Relaxed structures from a DFT study of the coincidence interface of Cu(111) with C-terminated 3C-SiC(-1-1-1)

They can include metastable forms and reference structures, such as a clean host or a free molecule. Learned potentials proposed many of the starting structures, and made any amorphous part.

A slab (C36Cu49Si36), relaxed in r2SCAN with the first 18 atoms held:
121
Lattice="8.8487 2.1895 0 -6.3205 6.5684 0 0 0 28.7321" pbc="T T F"
C 2.935 0.737 22.105
C 5.885 1.467 22.105
C 8.834 2.197 22.105
C 0.828 2.926 22.105
C 3.778 3.656 22.105
C 6.727 4.386 22.105
C -1.278 5.116 22.105
C 1.671 5.846 22.105
C 4.621 6.576 22.105
Si -0.436 1.71 22.734
Si 2.514 2.44 22.734
Si 5.463 3.17 22.734
Si -2.543 3.899 22.734
Si 0.407 4.629 22.734
Si 3.357 5.359 22.734
Si -4.649 6.089 22.734
Si -1.7 6.819 22.734
Si 1.25 7.549 22.734
Cu 1.667 1.948 6.588
Cu -0.859 1.966 6.614
Cu 4.199 1.953 6.581
Cu 6.726 1.968 6.578
Cu -2.11 4.138 6.614
Cu 0.397 4.135 6.614
Cu 2.924 4.134 6.578
Cu 5.461 4.149 6.588
Cu -5.912 6.336 6.565
Cu -3.372 6.327 6.578
Cu -0.851 6.332 6.588
Cu 1.667 6.332 6.565
Cu 4.202 6.329 6.565
Cu 0.402 1.226 8.632
Cu 2.943 1.211 8.612
Cu 1.655 3.388 8.636
Cu 4.184 3.412 8.612
Cu 6.714 3.439 8.636
Cu -4.642 5.596 8.587
Cu -2.091 5.601 8.636
Cu 0.407 5.597 8.632
Cu 2.926 5.599 8.587
Cu 5.468 5.606 8.632
Cu -0.85 7.805 8.612
Cu 1.673 7.801 8.587
Cu -0.857 3.413 8.716
Cu 1.652 0.475 10.643
Cu 7.95 2.683 10.645
Cu 1.692 4.836 10.645
Cu -3.364 4.909 10.645
Cu 4.192 4.898 10.643
Cu 0.433 7.055 10.643
Cu 2.935 7.062 10.648
Cu 2.924 2.666 10.676
Cu 5.454 2.701 10.676
Cu -2.101 7.061 10.676
Cu 0.385 2.637 10.801
Cu -2.15 2.725 10.801
Cu -0.806 4.877 10.801
Cu 1.674 6.196 12.632
Cu -6.033 6.398 12.632
Cu 4.316 6.402 12.632
Cu 2.854 1.136 12.651
Cu 6.786 3.407 12.739
Cu 1.647 3.467 12.739
Cu 4.164 3.527 12.651
Cu -2.155 5.554 12.739
Cu -0.741 7.766 12.651
Cu -0.857 3.413 12.914
C -2.088 2.186 14.532
C 0.82 2.96 14.532
C -1.304 5.092 14.532
C -0.004 0.008 14.566
C 2.935 0.733 14.58
C 5.888 1.469 14.58
C 3.775 3.658 14.58
C 1.666 5.854 14.566
C 4.616 6.567 14.566
Si -0.407 1.704 15.109
Si 2.511 2.441 15.118
Si 5.466 3.172 15.118
Si -2.562 3.878 15.109
Si 0.398 4.657 15.109
Si 3.346 5.361 15.111
Si -4.646 6.079 15.111
Si -1.7 6.815 15.118
Si 1.257 7.557 15.111
C -0.424 1.714 17.05
C -2.545 3.887 17.05
C 0.398 4.638 17.05
C 2.508 2.441 17.055
C 5.467 3.174 17.055
C 3.351 5.358 17.057
C -4.645 6.085 17.057
C -1.698 6.813 17.055
C 1.251 7.554 17.057
Si 4.199 1.953 17.646
Si 7.155 2.687 17.649
Si -0.857 3.413 17.647
Si 2.086 4.146 17.649
Si -2.963 5.595 17.649
Si 1.254 1.219 17.655
Si 5.036 4.871 17.655
Si -0.012 6.338 17.655
Si 2.935 7.062 17.652
C 1.251 1.222 19.582
C 4.199 1.953 19.576
C 7.151 2.686 19.579
C -0.857 3.413 19.577
C 2.089 4.143 19.579
C 5.04 4.872 19.582
C -2.962 5.599 19.579
C -0.014 6.334 19.582
C 2.935 7.062 19.582
Si 2.937 0.735 20.18
Si 5.886 1.469 20.18
Si 8.835 2.196 20.182
Si 0.827 2.925 20.181
Si 3.775 3.656 20.18
Si 6.727 4.387 20.181
Si -1.277 5.116 20.181
Si 1.671 5.846 20.182
Si 4.62 6.575 20.182

A slab (C36Cu50Si36), relaxed in r2SCAN with the first 18 atoms held:
122
Lattice="8.8487 2.1895 0 -6.3205 6.5684 0 0 0 28.7321" pbc="T T F"
C 2.94 0.731 22.105
C 5.89 1.461 22.105
C 8.839 2.191 22.105
C 0.833 2.921 22.105
C 3.783 3.651 22.105
C 6.733 4.38 22.105
C -1.273 5.11 22.105
C 1.676 5.84 22.105
C 4.626 6.57 22.105
Si -0.431 1.704 22.734
Si 2.519 2.434 22.734
Si 5.468 3.164 22.734
Si -2.537 3.894 22.734
Si 0.412 4.624 22.734
Si 3.362 5.354 22.734
Si -4.644 6.083 22.734
Si -1.695 6.813 22.734
Si 1.255 7.543 22.734
Cu -0.255 0.38 6.566
Cu -1.524 2.578 6.57
Cu 1.009 2.578 6.564
Cu 3.542 2.577 6.579
Cu 6.068 2.575 6.578
Cu -2.789 4.77 6.581
Cu -0.26 4.766 6.573
Cu 2.272 4.76 6.572
Cu 4.801 4.767 6.573
Cu 1.007 6.949 6.573
Cu -4.045 6.955 6.578
Cu -1.52 6.956 6.574
Cu 3.535 6.951 6.575
Cu -0.257 1.841 8.595
Cu 7.339 1.833 8.605
Cu 2.273 1.854 8.601
Cu 4.814 1.851 8.616
Cu -1.531 4.041 8.603
Cu 1.001 4.028 8.606
Cu 3.542 4.038 8.618
Cu 6.068 4.043 8.611
Cu -5.315 6.22 8.607
Cu -2.786 6.241 8.626
Cu -0.262 6.218 8.625
Cu 2.267 6.209 8.613
Cu 4.791 6.229 8.619
Cu 1.017 1.119 10.647
Cu -0.295 3.289 10.65
Cu 3.574 1.173 10.669
Cu -2.807 3.331 10.667
Cu 2.276 3.316 10.665
Cu 4.839 3.33 10.678
Cu 7.331 3.277 10.653
Cu -4.046 5.517 10.679
Cu -1.557 5.517 10.681
Cu 0.988 5.466 10.681
Cu 3.542 5.478 10.688
Cu 2.278 7.643 10.672
Cu -0.251 7.653 10.668
Cu -0.202 0.327 12.664
Cu 6.053 2.405 12.689
Cu -1.685 2.47 12.659
Cu 0.951 2.619 12.661
Cu 3.589 2.774 12.708
Cu -0.406 4.751 12.674
Cu 3.631 6.933 12.722
Cu -3.912 7.08 12.659
Cu -2.805 4.795 12.785
Cu 2.221 4.808 12.757
Cu 0.966 6.886 12.757
C 3.761 3.635 14.538
C -4.213 4.408 14.517
C -1.288 5.096 14.502
C 1.668 5.841 14.538
C -0.393 8.03 14.503
C 0.005 0.001 14.614
C 2.938 0.748 14.561
C 0.826 2.921 14.617
C 6.738 4.371 14.575
Si -1.683 6.822 15.034
Si 5.464 3.164 15.097
Si -2.539 3.879 15.126
Si 0.397 4.621 15.139
Si 3.382 5.353 15.085
Si -0.435 1.703 15.154
Si 2.512 2.432 15.159
Si -4.628 6.097 15.152
Si 1.267 7.555 15.159
C 5.467 3.161 17.042
C 3.364 5.355 17.031
C -1.687 6.815 17.013
C -0.432 1.703 17.081
C 2.517 2.433 17.078
C -2.541 3.896 17.052
C 0.405 4.629 17.06
C -4.64 6.086 17.073
C 1.256 7.537 17.07
Si 4.208 1.941 17.649
Si 5.046 4.864 17.649
Si -2.949 5.605 17.65
Si 1.254 1.218 17.676
Si 7.15 2.677 17.664
Si -0.856 3.408 17.666
Si 2.098 4.141 17.655
Si -0.018 6.329 17.658
Si 2.946 7.054 17.661
C 1.255 1.217 19.591
C 4.206 1.945 19.575
C 7.151 2.675 19.583
C -0.854 3.409 19.583
C 2.097 4.141 19.577
C 5.046 4.866 19.573
C -2.954 5.599 19.575
C -0.012 6.327 19.58
C 2.942 7.054 19.58
Si 2.942 0.731 20.187
Si 5.888 1.46 20.188
Si 8.838 2.189 20.189
Si 0.833 2.923 20.188
Si 3.783 3.649 20.183
Si 6.731 4.38 20.187
Si -1.274 5.111 20.189
Si 1.675 5.841 20.186
Si 4.629 6.57 20.184

A slab (C36Cu51Si36), relaxed in r2SCAN with the first 18 atoms held:
123
Lattice="8.8487 2.1895 0 -6.3205 6.5684 0 0 0 28.7321" pbc="T T F"
C 2.944 0.73 22.105
C 5.894 1.46 22.105
C 8.843 2.19 22.105
C 0.837 2.92 22.105
C 3.787 3.649 22.105
C 6.736 4.379 22.105
C -1.27 5.109 22.105
C 1.68 5.839 22.105
C 4.63 6.569 22.105
Si -0.427 1.703 22.734
Si 2.523 2.433 22.734
Si 5.472 3.163 22.734
Si -2.534 3.893 22.734
Si 0.416 4.623 22.734
Si 3.365 5.352 22.734
Si -4.641 6.082 22.734
Si -1.691 6.812 22.734
Si 1.259 7.542 22.734
Cu -1.274 1.704 6.549
Cu 1.258 1.702 6.543
Cu 3.788 1.703 6.543
Cu 6.312 1.703 6.544
Cu -2.534 3.893 6.54
Cu -0.007 3.888 6.546
Cu 2.522 3.894 6.543
Cu 5.048 3.897 6.546
Cu -3.793 6.083 6.546
Cu -1.268 6.078 6.549
Cu 1.26 6.079 6.544
Cu 3.789 6.086 6.549
Cu 2.524 8.275 6.544
Cu -0.006 0.971 8.583
Cu 2.53 0.976 8.582
Cu -1.276 3.157 8.589
Cu 1.257 3.155 8.582
Cu 3.781 3.168 8.582
Cu 6.303 3.16 8.58
Cu 0.003 5.344 8.58
Cu -5.059 5.364 8.58
Cu -2.525 5.35 8.589
Cu 2.521 5.354 8.583
Cu 5.049 5.361 8.589
Cu -1.267 7.542 8.583
Cu 1.259 7.542 8.577
Cu -0.023 2.42 10.646
Cu 2.523 2.433 10.645
Cu 5.03 2.438 10.648
Cu 7.555 2.436 10.633
Cu -3.768 4.648 10.641
Cu -1.262 4.584 10.641
Cu 1.264 4.602 10.648
Cu 3.785 4.645 10.646
Cu 6.278 4.635 10.641
Cu -5.047 6.827 10.648
Cu -2.514 6.803 10.646
Cu 0.004 6.79 10.633
Cu 2.537 6.832 10.633
Cu 6.252 1.629 12.65
Cu 1.354 6.064 12.65
Cu 2.49 8.364 12.65
Cu 3.757 1.62 12.725
Cu -1.41 1.773 12.651
Cu 1.201 1.77 12.725
Cu -0.001 3.872 12.742
Cu 2.609 3.909 12.725
Cu 5.031 3.899 12.742
Cu -1.26 5.925 12.651
Cu -3.783 6.096 12.742
Cu 3.918 6.169 12.651
C 0.828 2.912 14.533
C 3.785 3.661 14.533
C -4.226 4.408 14.512
C 6.715 4.359 14.512
C -1.242 5.101 14.512
C -3.365 7.294 14.533
C 8.841 2.194 14.601
C 1.685 5.838 14.601
C -0.43 8.025 14.601
Si -2.534 3.893 15.031
Si -0.45 1.701 15.135
Si 2.523 2.433 15.123
Si 3.375 5.373 15.135
Si -1.678 6.793 15.135
Si 1.259 7.542 15.148
Si 5.472 3.155 15.151
Si 0.423 4.626 15.151
Si -4.647 6.087 15.151
C 2.523 2.433 17.046
C -2.534 3.893 17.009
C -0.434 1.706 17.058
C 5.466 3.165 17.065
C 0.417 4.616 17.065
C 3.371 5.357 17.058
C -4.635 6.086 17.065
C -1.69 6.805 17.058
C 1.259 7.542 17.076
Si 1.255 1.22 17.662
Si 4.207 1.942 17.662
Si 7.155 2.677 17.67
Si -0.859 3.408 17.655
Si 2.106 4.138 17.662
Si 5.058 4.874 17.655
Si -2.951 5.586 17.655
Si -0.004 6.323 17.67
Si 2.946 7.058 17.67
C 1.258 1.219 19.578
C 4.207 1.945 19.578
C 7.156 2.678 19.584
C -0.852 3.407 19.576
C 2.104 4.136 19.578
C 5.054 4.869 19.576
C -2.954 5.592 19.576
C -0.006 6.323 19.584
C 2.946 7.056 19.584
Si 2.943 0.727 20.187
Si 5.893 1.459 20.191
Si 8.843 2.191 20.191
Si 0.835 2.922 20.187
Si 3.79 3.65 20.187
Si 6.736 4.381 20.19
Si -1.271 5.108 20.19
Si 1.681 5.839 20.191
Si 4.631 6.569 20.19

A slab (C36Cu52Si36), relaxed in r2SCAN with the first 18 atoms held:
124
Lattice="8.8487 2.1895 0 -6.3205 6.5684 0 0 0 28.7321" pbc="T T F"
C 0.001 0.001 22.105
C 2.951 0.731 22.105
C 5.901 1.461 22.105
C -2.105 2.191 22.105
C 0.844 2.92 22.105
C 3.794 3.65 22.105
C -4.212 4.38 22.105
C -1.263 5.11 22.105
C 1.687 5.84 22.105
Si -0.42 1.704 22.734
Si 2.53 2.434 22.734
Si 5.479 3.164 22.734
Si -2.527 3.894 22.734
Si 0.423 4.623 22.734
Si 3.372 5.353 22.734
Si -4.634 6.083 22.734
Si -1.684 6.813 22.734
Si 1.265 7.543 22.734
Cu 0.001 0.001 6.506
Cu -1.269 2.191 6.509
Cu 1.265 2.191 6.511
Cu 3.797 2.192 6.512
Cu 6.322 2.19 6.511
Cu -2.528 4.384 6.506
Cu -0.001 4.377 6.506
Cu 2.529 4.377 6.512
Cu 5.055 4.382 6.512
Cu -3.787 6.574 6.509
Cu -1.258 6.569 6.506
Cu 1.268 6.564 6.509
Cu 3.795 6.57 6.511
Cu -0.004 1.458 8.54
Cu -1.273 3.65 8.549
Cu -5.055 5.846 8.54
Cu -2.522 5.849 8.549
Cu 0.007 5.831 8.549
Cu 1.271 8.026 8.54
Cu 2.536 1.466 8.551
Cu 5.068 1.461 8.551
Cu 1.26 3.642 8.551
Cu 3.794 3.65 8.557
Cu 6.314 3.653 8.551
Cu 2.531 5.831 8.551
Cu 5.053 5.848 8.551
Cu 1.262 0.746 10.6
Cu -2.561 2.935 10.616
Cu -0.034 2.907 10.6
Cu 2.529 2.917 10.621
Cu 5.061 2.922 10.621
Cu 7.574 2.91 10.6
Cu -3.785 5.148 10.6
Cu -1.263 5.11 10.608
Cu 1.27 5.073 10.616
Cu 3.791 5.112 10.621
Cu -2.497 7.321 10.616
Cu 0.031 7.276 10.6
Cu 2.545 7.295 10.6
Cu 0.001 0.001 12.615
Cu 6.31 2.072 12.646
Cu -1.385 2.153 12.64
Cu 1.169 2.26 12.646
Cu 1.359 6.483 12.64
Cu 3.903 6.618 12.646
Cu -3.762 6.694 12.64
Cu 3.774 2.213 12.729
Cu -2.522 4.446 12.685
Cu -0.058 4.352 12.685
Cu 2.559 4.386 12.729
Cu 5.048 4.352 12.729
Cu -1.209 6.533 12.685
C 3.794 3.65 14.501
C -1.263 5.11 14.495
C 0.001 0.001 14.6
C 2.958 0.743 14.551
C 0.831 2.925 14.552
C -4.201 4.389 14.552
C 6.729 4.38 14.551
C 1.694 5.828 14.551
C -0.417 8.015 14.552
Si -0.428 1.701 15.134
Si 2.52 2.44 15.128
Si 5.478 3.153 15.128
Si -2.524 3.892 15.143
Si 0.422 4.626 15.143
Si 3.382 5.358 15.128
Si -4.632 6.092 15.134
Si -1.686 6.811 15.143
Si 1.272 7.537 15.134
C 2.53 2.438 17.05
C 5.475 3.162 17.05
C 3.376 5.351 17.05
C -0.425 1.707 17.061
C -2.524 3.898 17.057
C 0.418 4.623 17.057
C -4.628 6.086 17.061
C -1.682 6.808 17.057
C 1.265 7.537 17.061
Si 1.263 1.22 17.663
Si 4.213 1.946 17.663
Si 7.164 2.674 17.663
Si -0.843 3.406 17.672
Si 2.108 4.139 17.663
Si 5.059 4.866 17.663
Si -2.948 5.598 17.672
Si 0.003 6.326 17.672
Si 2.954 7.057 17.663
C 1.265 1.219 19.579
C 4.214 1.947 19.577
C 7.163 2.676 19.579
C -0.842 3.408 19.583
C 2.108 4.138 19.577
C 5.059 4.866 19.577
C -2.947 5.597 19.583
C 0.001 6.325 19.583
C 2.953 7.055 19.579
Si 0.001 0.001 20.191
Si 2.95 0.731 20.193
Si 5.9 1.46 20.193
Si -2.105 2.19 20.193
Si 0.844 2.921 20.193
Si 3.794 3.65 20.191
Si -4.212 4.38 20.193
Si -1.263 5.11 20.195
Si 1.688 5.84 20.193

A slab (C36Cu52Si36), relaxed in r2SCAN with the first 18 atoms held:
124
Lattice="8.8487 2.1895 0 -6.3205 6.5684 0 0 0 28.7321" pbc="T T F"
C -0.012 0.012 22.105
C 2.937 0.742 22.105
C 5.887 1.472 22.105
C -2.119 2.202 22.105
C 0.831 2.931 22.105
C 3.78 3.661 22.105
C -4.226 4.391 22.105
C -1.276 5.121 22.105
C 1.673 5.851 22.105
Si -0.433 1.715 22.734
Si 2.516 2.445 22.734
Si 5.466 3.175 22.734
Si -2.54 3.904 22.734
Si 0.409 4.634 22.734
Si 3.359 5.364 22.734
Si -4.647 6.094 22.734
Si -1.698 6.824 22.734
Si 1.252 7.554 22.734
Cu -0.855 0.98 6.503
Cu 1.672 0.985 6.508
Cu -2.116 3.171 6.505
Cu 0.411 3.173 6.507
Cu 2.939 3.179 6.505
Cu 5.466 3.175 6.497
Cu -3.382 5.365 6.508
Cu -0.857 5.364 6.507
Cu 1.674 5.367 6.507
Cu 4.206 5.367 6.503
Cu -2.124 7.556 6.503
Cu 0.405 7.553 6.505
Cu 2.938 7.553 6.508
Cu 0.407 0.248 8.549
Cu -0.848 2.435 8.542
Cu 1.673 2.45 8.544
Cu 6.726 2.439 8.543
Cu 4.198 2.451 8.543
Cu -2.115 4.632 8.544
Cu 0.409 4.634 8.538
Cu 2.942 4.645 8.542
Cu 5.473 4.634 8.543
Cu -3.389 6.829 8.549
Cu -0.867 6.823 8.542
Cu 1.669 6.821 8.544
Cu 4.209 6.826 8.549
Cu 0.42 1.699 10.609
Cu 2.927 1.741 10.609
Cu 5.434 1.713 10.599
Cu -3.356 3.901 10.609
Cu -0.838 3.883 10.599
Cu 1.683 3.93 10.599
Cu 4.216 3.933 10.599
Cu 6.747 3.878 10.599
Cu -4.647 6.094 10.614
Cu -2.138 6.092 10.609
Cu 0.382 6.09 10.599
Cu 2.946 6.112 10.609
Cu 1.656 8.262 10.609
Cu -2.064 3.057 12.648
Cu 0.511 3.156 12.626
Cu 3.012 3.282 12.648
Cu -0.922 5.286 12.626
Cu 1.639 5.462 12.626
Cu 0.28 7.565 12.648
Cu -0.817 0.943 12.689
Cu 1.743 0.995 12.698
Cu 5.466 3.175 12.666
Cu -3.409 5.298 12.698
Cu 4.219 5.418 12.689
Cu -2.174 7.542 12.689
Cu 2.894 7.609 12.698
C 2.936 0.749 14.515
C 5.873 1.475 14.534
C 8.831 2.197 14.515
C 3.79 3.672 14.534
C -4.219 4.389 14.515
C 6.734 4.377 14.534
C 0.834 2.931 14.586
C -1.278 5.118 14.586
C 1.672 5.854 14.586
Si -0.427 1.714 15.136
Si 2.521 2.451 15.132
Si -2.537 3.897 15.132
Si 0.409 4.634 15.139
Si 3.357 5.37 15.136
Si -4.647 6.094 15.112
Si -1.702 6.819 15.136
Si 1.244 7.554 15.132
Si 5.466 3.175 15.151
C -4.647 6.094 17.038
C -0.435 1.709 17.056
C 2.522 2.447 17.055
C 5.466 3.175 17.061
C -2.541 3.899 17.055
C 0.409 4.634 17.067
C 3.365 5.366 17.056
C -1.703 6.828 17.056
C 1.247 7.557 17.055
Si 1.255 1.228 17.66
Si 4.201 1.959 17.672
Si 7.151 2.687 17.672
Si -0.854 3.416 17.666
Si 2.096 4.15 17.666
Si 5.045 4.878 17.672
Si -2.963 5.605 17.66
Si -0.015 6.337 17.666
Si 2.936 7.069 17.66
C 1.253 1.228 19.575
C 4.202 1.959 19.583
C 7.15 2.688 19.583
C -0.855 3.416 19.58
C 2.097 4.148 19.58
C 5.045 4.877 19.583
C -2.963 5.607 19.575
C -0.014 6.338 19.58
C 2.937 7.069 19.575
Si -0.011 0.013 20.191
Si 2.938 0.741 20.191
Si 5.887 1.472 20.194
Si -2.119 2.201 20.194
Si 0.832 2.931 20.191
Si 3.78 3.661 20.194
Si -4.227 4.391 20.191
Si -1.277 5.12 20.191
Si 1.673 5.852 20.191

A slab (C36Cu52Si36), relaxed in r2SCAN with the first 18 atoms held:
124
Lattice="8.8487 2.1895 0 -6.3205 6.5684 0 0 0 28.7321" pbc="T T F"
C -2.104 2.187 22.105
C 0.846 2.917 22.105
C 3.795 3.647 22.105
C -4.211 4.377 22.105
C -1.261 5.107 22.105
C 1.689 5.836 22.105
C -6.317 6.566 22.105
C -3.368 7.296 22.105
C -0.418 8.026 22.105
Si -0.418 1.701 22.734
Si 2.531 2.43 22.734
Si 5.481 3.16 22.734
Si -2.525 3.89 22.734
Si 0.425 4.62 22.734
Si 3.374 5.35 22.734
Si -4.632 6.08 22.734
Si -1.682 6.809 22.734
Si 1.267 7.539 22.734
Cu 1.268 0.73 6.496
Cu -2.528 2.915 6.5
Cu 0.003 2.918 6.498
Cu 2.533 2.919 6.506
Cu 5.057 2.917 6.506
Cu 7.585 2.916 6.496
Cu -3.789 5.106 6.498
Cu -1.261 5.107 6.498
Cu 1.27 5.105 6.5
Cu 3.797 5.104 6.506
Cu -2.525 7.299 6.5
Cu 0.002 7.296 6.498
Cu 2.533 7.294 6.496
Cu -1.267 2.186 8.533
Cu 1.264 2.192 8.538
Cu 6.322 2.182 8.538
Cu -2.527 4.379 8.538
Cu 0.002 4.374 8.538
Cu -6.317 6.566 8.525
Cu -3.787 6.572 8.533
Cu -1.258 6.566 8.538
Cu 1.272 6.561 8.533
Cu 3.801 6.567 8.538
Cu 3.795 2.19 8.551
Cu 2.534 4.376 8.551
Cu 5.058 4.375 8.551
Cu 5.033 1.443 10.614
Cu -0.012 1.461 10.594
Cu 2.508 1.483 10.605
Cu -1.262 3.641 10.593
Cu 3.795 3.647 10.64
Cu 6.313 3.614 10.605
Cu 1.268 3.677 10.614
Cu -5.042 5.848 10.594
Cu -2.53 5.84 10.593
Cu 0.008 5.839 10.593
Cu 2.565 5.844 10.605
Cu 5.085 5.821 10.614
Cu 1.272 8.011 10.594
Cu 6.31 2.065 12.646
Cu -1.375 2.155 12.64
Cu 1.168 2.26 12.646
Cu 1.352 6.483 12.64
Cu -6.317 6.566 12.614
Cu 3.908 6.615 12.646
Cu -3.76 6.681 12.64
Cu 3.766 2.214 12.727
Cu 5.051 4.338 12.727
Cu -2.517 4.428 12.686
Cu -0.045 4.358 12.686
Cu 2.569 4.389 12.727
Cu -1.22 6.534 12.686
C 2.959 0.74 14.55
C 3.795 3.647 14.504
C 6.731 4.376 14.55
C -1.261 5.107 14.494
C 1.696 5.824 14.55
C 0.832 2.922 14.552
C -4.199 4.386 14.552
C -6.317 6.566 14.599
C -0.416 8.011 14.552
Si -0.427 1.697 15.133
Si 2.522 2.437 15.127
Si 5.48 3.149 15.127
Si -2.522 3.889 15.143
Si 0.424 4.623 15.143
Si 3.384 5.355 15.127
Si -4.631 6.089 15.133
Si -1.685 6.807 15.143
Si 1.274 7.534 15.133
C 2.532 2.435 17.049
C 5.477 3.158 17.049
C 3.378 5.347 17.049
C -0.423 1.704 17.06
C -2.522 3.894 17.057
C 0.42 4.621 17.057
C -4.626 6.082 17.06
C -1.68 6.805 17.057
C 1.267 7.533 17.06
Si 1.265 1.216 17.663
Si 4.215 1.943 17.663
Si 7.166 2.671 17.663
Si -0.84 3.403 17.672
Si 2.11 4.135 17.663
Si 5.061 4.862 17.663
Si -2.947 5.594 17.672
Si 0.004 6.323 17.672
Si 2.955 7.053 17.663
C 1.267 1.216 19.578
C 4.216 1.943 19.577
C 7.165 2.673 19.578
C -0.84 3.404 19.583
C 2.11 4.134 19.577
C 5.061 4.863 19.577
C -2.945 5.593 19.583
C 0.003 6.322 19.583
C 2.954 7.052 19.578
Si -2.104 2.186 20.192
Si 0.846 2.918 20.193
Si 3.795 3.647 20.191
Si -4.21 4.376 20.193
Si -1.261 5.107 20.195
Si 1.689 5.837 20.192
Si -6.317 6.566 20.191
Si -3.369 7.296 20.192
Si -0.419 8.026 20.193

A slab (C36Cu51Si36), relaxed in r2SCAN with the first 18 atoms held:
123
Lattice="8.8487 2.1895 0 -6.3205 6.5684 0 0 0 28.7321" pbc="T T F"
C 2.933 0.734 22.105
C 5.883 1.464 22.105
C 8.832 2.194 22.105
C 0.826 2.923 22.105
C 3.776 3.653 22.105
C 6.726 4.383 22.105
C -1.28 5.113 22.105
C 1.669 5.843 22.105
C 4.619 6.573 22.105
Si -0.438 1.707 22.734
Si 2.512 2.437 22.734
Si 5.461 3.167 22.734
Si -2.544 3.897 22.734
Si 0.405 4.626 22.734
Si 3.355 5.356 22.734
Si -4.651 6.086 22.734
Si -1.702 6.816 22.734
Si 1.248 7.546 22.734
Cu 0.823 0.494 6.539
Cu -0.442 2.683 6.539
Cu 2.086 2.682 6.536
Cu 4.619 2.675 6.539
Cu 7.147 2.68 6.542
Cu -4.23 4.866 6.532
Cu -1.699 4.871 6.532
Cu 0.83 4.873 6.536
Cu 3.355 4.865 6.536
Cu 5.882 4.865 6.539
Cu -2.969 7.061 6.532
Cu -0.433 7.061 6.539
Cu 2.095 7.062 6.539
Cu 3.344 1.943 8.574
Cu 5.886 1.944 8.584
Cu -1.709 1.951 8.584
Cu 0.814 1.961 8.574
Cu -2.965 4.137 8.564
Cu 2.091 4.14 8.589
Cu 4.615 4.124 8.574
Cu -0.438 4.153 8.574
Cu -4.233 6.33 8.564
Cu -1.7 6.332 8.564
Cu 0.842 6.334 8.574
Cu 3.366 6.324 8.574
Cu 2.094 8.525 8.584
Cu -0.47 1.244 10.643
Cu 2.041 1.215 10.624
Cu 4.604 1.215 10.635
Cu -1.699 3.426 10.635
Cu 0.803 3.438 10.643
Cu 3.343 3.376 10.643
Cu 5.879 3.37 10.643
Cu -2.966 5.6 10.615
Cu -0.417 5.645 10.624
Cu 2.126 5.606 10.643
Cu 4.648 5.559 10.624
Cu 0.863 7.806 10.643
Cu 3.367 7.779 10.635
Cu -4.178 4.759 12.643
Cu -1.632 4.97 12.643
Cu -3.088 7.069 12.643
Cu 0.664 0.434 12.661
Cu -0.43 2.742 12.742
Cu 1.977 2.674 12.684
Cu 4.562 2.656 12.742
Cu 3.417 4.774 12.684
Cu 6.014 4.757 12.661
Cu 0.878 4.971 12.684
Cu 2.14 7.022 12.742
Cu -0.406 7.229 12.661
C 5.854 1.464 14.524
C -2.108 2.218 14.524
C 0.829 2.926 14.519
C 3.772 3.654 14.519
C 1.67 5.839 14.519
C 2.526 8.737 14.524
C 2.925 0.732 14.6
C -1.278 5.121 14.6
C 4.624 6.567 14.6
Si -0.438 1.684 15.095
Si 2.513 2.434 15.144
Si 5.482 3.178 15.095
Si -2.537 3.898 15.148
Si 0.402 4.626 15.144
Si 3.356 5.359 15.144
Si -4.653 6.079 15.148
Si -1.707 6.821 15.148
Si 1.228 7.557 15.095
C -0.436 1.705 17.035
C 5.463 3.169 17.035
C 1.245 7.545 17.035
C 2.509 2.443 17.06
C -2.542 3.897 17.072
C 0.412 4.626 17.06
C 3.351 5.35 17.06
C -4.652 6.084 17.072
C -1.703 6.818 17.072
Si 7.147 2.68 17.648
Si 1.245 1.219 17.662
Si 4.2 1.954 17.66
Si -0.857 3.406 17.66
Si 2.091 4.14 17.675
Si 5.042 4.868 17.662
Si -2.966 5.6 17.673
Si -0.016 6.332 17.662
Si 2.929 7.059 17.66
C 1.247 1.222 19.579
C 4.198 1.954 19.578
C 7.147 2.68 19.57
C -0.856 3.408 19.578
C 2.091 4.14 19.586
C 5.039 4.868 19.579
C -2.966 5.6 19.587
C -0.015 6.33 19.579
C 2.93 7.058 19.578
Si 2.933 0.736 20.19
Si 5.883 1.465 20.188
Si 8.831 2.194 20.188
Si 0.827 2.923 20.192
Si 3.776 3.654 20.192
Si 6.726 4.382 20.188
Si -1.279 5.112 20.19
Si 1.669 5.843 20.192
Si 4.617 6.572 20.19
